Relaxed crystal structures

GaOCl (Pca21), relaxed in r2SCAN+rVV10:
{"group": "Pca2_1", "cell": {"a": 5.627, "b": 8.238, "c": 5.051}, "sites": [["Ga", "4a", 0.0823, 0.1068, 0], ["O", "4a", 0.1252, 0.0462, 0.3499], ["Cl", "4a", 0.0111, 0.6562, 0.385]]}

Ga2UO6 (P-31m), relaxed in r2SCAN+rVV10:
{"group": "P-31m", "cell": {"a": 4.99, "c": 4.621}, "sites": [["U", "1a", 0, 0, 0], ["Ga", "2d", "1/3", "2/3", 0.5], ["O", "6k", 0.3414, 0, 0.2649]]}

Ga2MoO6 (P-31m), relaxed in r2SCAN+rVV10:
{"group": "P-31m", "cell": {"a": 4.885, "c": 4.311}, "sites": [["Mo", "1a", 0, 0, 0], ["Ga", "2d", "1/3", "2/3", 0.5], ["O", "6k", 0.3241, 0, 0.2525]]}

Ga2UO6 (Cm), relaxed in r2SCAN+rVV10:
{"group": "Cm", "cell": {"a": 12.225, "b": 3.648, "c": 4.895, "beta": 97}, "sites": [["U", "2a", 0, 0, 0], ["Ga", "2a", 0.7362, 0, 0.3185], ["Ga", "2a", 0.2578, 0, 0.8237], ["O", "2a", 0.5816, 0, 0.1891], ["O", "2a", 0.0953, 0, 0.7195], ["O", "2a", 0.4139, 0, 0.824], ["O", "2a", 0.8939, 0, 0.2515], ["O", "2a", 0.7583, 0, 0.6987], ["O", "2a", 0.2328, 0, 0.1952]]}

Ga2CrO6 (P-31m), relaxed in r2SCAN+rVV10:
{"group": "P-31m", "cell": {"a": 4.823, "c": 4.143}, "sites": [["Cr", "1a", 0, 0, 0], ["Ga", "2d", "1/3", "2/3", 0.5], ["O", "6k", 0.3156, 0, 0.2462]]}

GaOBr (Pmmn), relaxed in r2SCAN+rVV10:
{"group": "Pmmn", "origin": 2, "cell": {"a": 3.703, "b": 3.382, "c": 8.395}, "sites": [["Ga", "2b", 0.25, 0.75, 0.1069], ["O", "2a", 0.25, 0.25, 0.958], ["Br", "2a", 0.25, 0.25, 0.3243]]}
